Relaxed structures: P21/m PbTi3O7(100) on P-4m2 Ga2AsP(100) [zincblende (110)]

1 cell of PbTi3O7(100) on 2 of Ga2AsP(100), with [010] along [010]; the film is strained by +3.7% and +2.7% in the plane and −2.4% along its normal. The learned potential PET-MAD placed the film on the substrate, for up to three pairs of terminations. DFT then relaxed up to 6 Å on each side of the interface, with the rest of the substrate held and the rest of the film rigid, and the same atoms of each slab alone.

The strained slab of P21/m PbTi3O7(100) alone (42 O, 6 Pb and 18 Ti atoms), relaxed in r2SCAN+rVV10:
66
Lattice="3.9122 0 0 0 11.1223 0 0 0 32" pbc="T T F"
Pb 1.617 2.652 6.53
O 0.116 0.921 6.78
O 3.871 3.812 7.412
O 0.012 9.32 8.02
O 1.946 7.083 8.1
Ti 0.021 0.165 8.351
Ti 1.968 8.826 8.375
O 1.977 10.933 8.672
O 0.009 1.939 9.236
Ti 3.859 3.955 9.218
O 1.932 4.305 9.345
O 3.89 5.885 9.679
Ti 1.927 6.167 9.785
O 1.962 8.616 10.146
O 0.015 10.772 10.589
Ti 1.972 10.454 10.909
O 1.964 1.267 11.178
Ti 0.025 1.665 11.157
O 0.004 3.494 11.21
O 1.938 6.163 11.663
O 1.968 9.894 12.556
Pb 3.909 7.368 12.783
Pb 1.937 4.098 12.852
O 3.899 1.572 13.075
O 0.017 5.287 13.86
O 1.935 7.987 14.406
Ti 1.89 9.832 14.494
O 0.007 10.239 14.487
Ti 3.902 1.133 14.768
O 1.953 0.712 15.071
O 3.896 2.97 15.531
Ti 3.855 5.075 15.704
O 1.968 5.421 15.827
O 3.906 7.021 16.165
Ti 1.973 7.369 16.292
O 1.963 9.469 16.465
O 0 0.605 16.922
Ti 1.963 0.183 17.225
O 1.947 2.201 17.507
Ti 0.061 2.609 17.496
O 0.032 4.453 17.588
O 1.944 7.152 18.136
O 1.968 10.865 18.919
Pb 3.909 8.34 19.147
Pb 1.937 5.07 19.216
O 3.899 2.543 19.438
O 3.909 6.271 20.323
O 0.008 0.049 20.808
O 1.933 8.946 20.776
Ti 1.94 10.777 20.836
Ti 3.912 1.989 21.085
O 1.963 1.663 21.402
O 3.91 3.832 21.849
Ti 3.864 6.266 22.202
O 1.942 6.54 22.305
O 3.887 8.13 22.637
Ti 1.909 8.48 22.764
O 1.97 10.495 22.75
O 0.022 1.51 23.324
Ti 1.976 1.152 23.639
Ti 0.011 3.614 23.627
O 3.911 5.357 23.893
O 1.971 3.121 23.985
O 1.907 8.617 24.573
O 2.069 0.383 25.209
Pb 3.567 9.765 25.491

The interface (12 As, 24 Ga, 42 O, 12 P, 6 Pb and 18 Ti atoms), relaxed in r2SCAN+rVV10:
114
Lattice="3.9122 0 0 0 11.1223 0 0 0 56" pbc="T T F"
P 1.956 2.947 6.946
P 1.956 8.508 6.946
Ga 3.911 1.808 7.488
Ga 3.911 7.369 7.488
Ga 1.962 4.116 9.014
Ga 1.962 9.678 9.014
As 0.005 5.553 9.058
As 0.005 11.114 9.058
Ga 0.002 1.444 11.029
P 1.958 2.796 11.015
Ga 0.002 7.005 11.029
P 1.958 8.357 11.015
As 0 0 12.976
Ga 1.956 4.122 12.976
As 0 5.561 12.976
Ga 1.956 9.683 12.976
Ga 0 1.439 14.932
P 1.956 2.781 14.932
Ga 0 7 14.932
P 1.956 8.342 14.932
As 0 0 16.888
Ga 1.956 4.122 16.888
As 0 5.561 16.888
Ga 1.956 9.683 16.888
Ga 0 1.439 18.844
P 1.956 2.781 18.844
Ga 0 7 18.844
P 1.956 8.342 18.844
As 0 0 20.8
Ga 1.956 4.122 20.8
As 0 5.561 20.8
Ga 1.956 9.683 20.8
Ga 0 1.439 22.756
P 1.956 2.781 22.756
Ga 0 7 22.756
P 1.956 8.342 22.756
Ga 1.954 4.157 24.662
As 3.91 5.603 24.729
Ga 1.954 9.668 24.736
As 3.911 11.106 24.732
P 1.953 2.684 26.528
Ga 3.909 1.368 26.746
Ga 3.909 7.057 26.707
P 1.953 8.403 26.761
Ga 1.954 4.343 28.083
As 3.91 5.526 28.637
Ga 1.951 9.947 28.631
As 3.908 0.229 28.862
O 1.95 9.031 30.297
Pb 3.909 7.128 31.002
O 1.952 5.749 31.325
O 1.948 0.537 31.548
Ti 3.905 1.012 31.637
O 3.904 2.739 31.578
Ti 1.952 9.722 31.972
O 3.904 10.063 32.244
O 1.94 8.001 32.796
Ti 1.949 5.412 33.054
O 3.908 5.195 33.154
O 1.949 3.536 33.429
Ti 3.906 3.225 33.508
O 3.906 1.252 33.612
O 1.95 10.241 34.145
Ti 3.911 10.562 34.442
Ti 1.981 8.195 34.695
O 3.898 8.602 34.713
O 1.965 6.33 34.777
O 3.9 3.532 35.358
O 0.003 11.007 36.125
Pb 1.944 2.41 36.353
Pb 3.885 5.68 36.422
O 1.934 8.207 36.645
O 1.965 4.492 37.43
O 3.882 1.791 37.975
O 1.955 10.662 38.057
Ti 3.838 11.069 38.064
Ti 1.937 8.646 38.338
O 3.9 9.066 38.641
O 1.931 6.809 39.1
Ti 1.891 4.704 39.274
O 0.003 4.357 39.397
O 1.942 2.758 39.735
Ti 0.008 2.409 39.862
O 3.911 0.31 40.034
O 1.947 9.173 40.491
Ti 3.911 9.596 40.794
Ti 2.009 7.17 41.066
O 3.894 7.578 41.077
O 1.979 5.326 41.158
O 3.892 2.627 41.706
O 0.003 10.036 42.489
Pb 1.944 1.439 42.716
Pb 3.885 4.709 42.785
O 1.934 7.236 43.008
O 1.944 3.507 43.893
O 3.88 0.832 44.346
O 1.956 9.73 44.378
Ti 3.888 10.124 44.406
Ti 1.947 7.789 44.655
O 3.911 8.116 44.972
O 1.945 5.947 45.418
Ti 1.899 3.513 45.771
O 3.89 3.238 45.875
O 1.922 1.649 46.206
Ti 3.857 1.299 46.334
O 0.005 10.406 46.32
O 1.969 8.268 46.894
Ti 1.958 6.165 47.197
Ti 0.011 8.626 47.209
O 1.946 4.421 47.463
O 0.006 6.657 47.555
O 3.854 1.161 48.143
O 0.104 9.395 48.778
Pb 1.602 0.014 49.061
